Relaxed surfaces of AlHF2 (C2/c)

Miller indices refer to the conventional cell with roughly a = 8.1 Å, b = 4.8 Å, c = 5.0 Å, beta = 125.9°. A slab's termination, or an adsorbate's site, needn't be the most stable one. Unless it was free, the lattice is the bulk crystal's, which may come from another functional.

A (10-1) slab (10 Al, 20 F and 10 H atoms), relaxed in r2SCAN with the first 12 atoms held:
40
Lattice="4.9428 0 0 0 6.567 0 0 0 26.509" pbc="T T F"
H 4.056 0.313 11.996
Al 3.707 1.955 11.996
H 3.359 3.597 11.996
Al 3.707 5.238 11.996
F 0.23 2.233 13.021
F 2.241 5.517 13.021
F 2.702 1.766 13.488
F 4.713 5.05 13.488
H 0.887 0.403 14.513
Al 1.236 2.044 14.513
H 1.584 3.686 14.513
Al 1.236 5.328 14.513
H 3.681 0.229 6.107
Al 3.676 0.22 7.659
F 0.1 1.42 8.062
F 2.268 5.641 8.055
F 4.684 5.486 8.418
F 2.646 1.481 8.455
H 1.329 3.529 9.145
Al 1.182 1.821 9.463
Al 1.214 5.232 9.464
H 1.022 0.241 9.892
F 4.692 2.163 10.497
F 2.708 5.3 10.496
F 2.244 1.859 10.945
F 0.212 4.897 10.943
F 4.731 2.386 15.566
F 2.699 5.424 15.564
F 2.235 1.983 16.013
F 0.251 5.12 16.012
H 3.921 0.475 16.617
Al 3.729 2.051 17.045
Al 3.761 5.462 17.046
H 3.614 3.755 17.363
F 0.259 1.798 18.091
F 2.297 5.803 18.054
F 4.843 5.864 18.446
F 2.675 1.643 18.454
Al 1.267 0.497 18.85
H 1.262 0.487 20.402

A (010) slab (10 Al, 20 F and 10 H atoms), relaxed in r2SCAN with the first 12 atoms held:
40
Lattice="5.0388 0 0 -0.2332 6.5628 0 0 0 26.2771" pbc="T T F"
H 3.662 3.281 11.554
Al 3.721 1.641 11.903
Al 3.604 4.922 11.903
H 3.779 0 12.251
F 0.167 1.882 12.908
F 2.119 4.68 12.908
F 2.686 1.882 13.369
F 4.638 4.68 13.369
H 1.26 0 14.026
Al 1.201 1.641 14.374
Al 1.085 4.922 14.374
H 1.143 3.281 14.723
H 3.779 0 6.029
Al 3.779 0 7.581
F 0.097 1.207 7.97
F 2.189 5.356 7.97
F 2.693 1.287 8.316
F 4.632 5.276 8.316
H 1.143 3.281 9.156
Al 1.204 1.551 9.359
Al 1.082 5.012 9.359
H 1.259 0 9.681
F 4.757 1.528 10.427
F 2.568 5.035 10.427
F 2.244 1.622 10.853
F 0.042 4.94 10.852
F 4.763 1.622 15.425
F 2.562 4.94 15.425
F 2.237 1.528 15.85
F 0.049 5.035 15.85
H 3.779 0 16.596
Al 3.724 1.551 16.918
Al 3.601 5.012 16.918
H 3.663 3.281 17.121
F 0.173 1.287 17.961
F 2.113 5.276 17.961
F 2.617 1.207 18.307
F 4.708 5.356 18.307
Al 1.26 0 18.696
H 1.26 0 20.248

A (10-1) slab (10 Al, 20 F and 10 H atoms), relaxed in r2SCAN:
40
Lattice="4.9428 0 0 0 6.567 0 0 0 26.0413" pbc="T T F"
F 2.872 1.509 6.685
F 4.543 4.793 6.685
Al 3.66 1.713 8.115
Al 3.754 4.996 8.115
H 4.11 0.078 8.19
H 3.304 3.361 8.19
F 0.283 2.035 8.96
F 2.189 5.318 8.96
F 2.68 1.472 9.576
F 4.734 4.756 9.576
H 0.846 0.19 10.538
Al 1.212 1.838 10.527
H 1.625 3.473 10.538
Al 1.259 5.122 10.527
F 4.666 2.147 11.494
F 2.748 5.43 11.494
F 2.203 1.655 12.048
F 0.268 4.939 12.048
H 4.071 0.313 13.021
Al 3.707 1.955 13.021
H 3.343 3.597 13.021
Al 3.707 5.238 13.021
F 0.268 2.255 13.993
F 2.203 5.538 13.993
F 2.748 1.763 14.548
F 4.666 5.046 14.548
H 0.846 0.436 15.503
Al 1.259 2.071 15.514
H 1.625 3.72 15.503
Al 1.212 5.355 15.514
F 4.734 2.437 16.465
F 2.68 5.721 16.465
F 2.189 1.875 17.081
F 0.283 5.158 17.081
H 4.11 0.548 17.851
Al 3.754 2.197 17.926
H 3.304 3.832 17.851
Al 3.66 5.48 17.926
F 4.543 2.401 19.357
F 2.872 5.684 19.357

A (100) slab (8 Al, 16 F and 8 H atoms), relaxed in r2SCAN:
32
Lattice="4.9428 0 0 0 5.0388 0 0 0 27.0456" pbc="T T F"
H 4.008 3.767 6.764
F 2.557 2.245 8.268
Al 3.702 3.717 8.305
F 2.209 4.834 8.296
F 4.759 0.158 8.769
Al 1.254 1.186 8.818
F 0.172 2.581 8.756
H 3.381 3.664 10.128
H 1.661 1.15 10.354
F 4.725 2.123 11.619
F 0.227 4.657 11.627
Al 3.694 3.61 11.776
Al 1.225 1.086 11.982
F 2.695 0.043 12.14
F 2.246 2.571 12.136
H 4.076 3.541 13.459
H 0.867 1.032 13.587
F 2.697 2.001 14.909
F 2.248 4.529 14.906
Al 3.718 3.486 15.064
Al 1.249 0.963 15.27
F 0.217 2.45 15.426
F 4.715 4.954 15.419
H 3.282 3.422 16.692
H 1.562 0.908 16.918
Al 3.689 3.387 18.228
F 4.77 1.991 18.29
F 0.184 4.415 18.276
Al 1.241 0.855 18.741
F 2.734 4.777 18.75
F 2.386 2.327 18.777
H 0.935 0.805 20.281
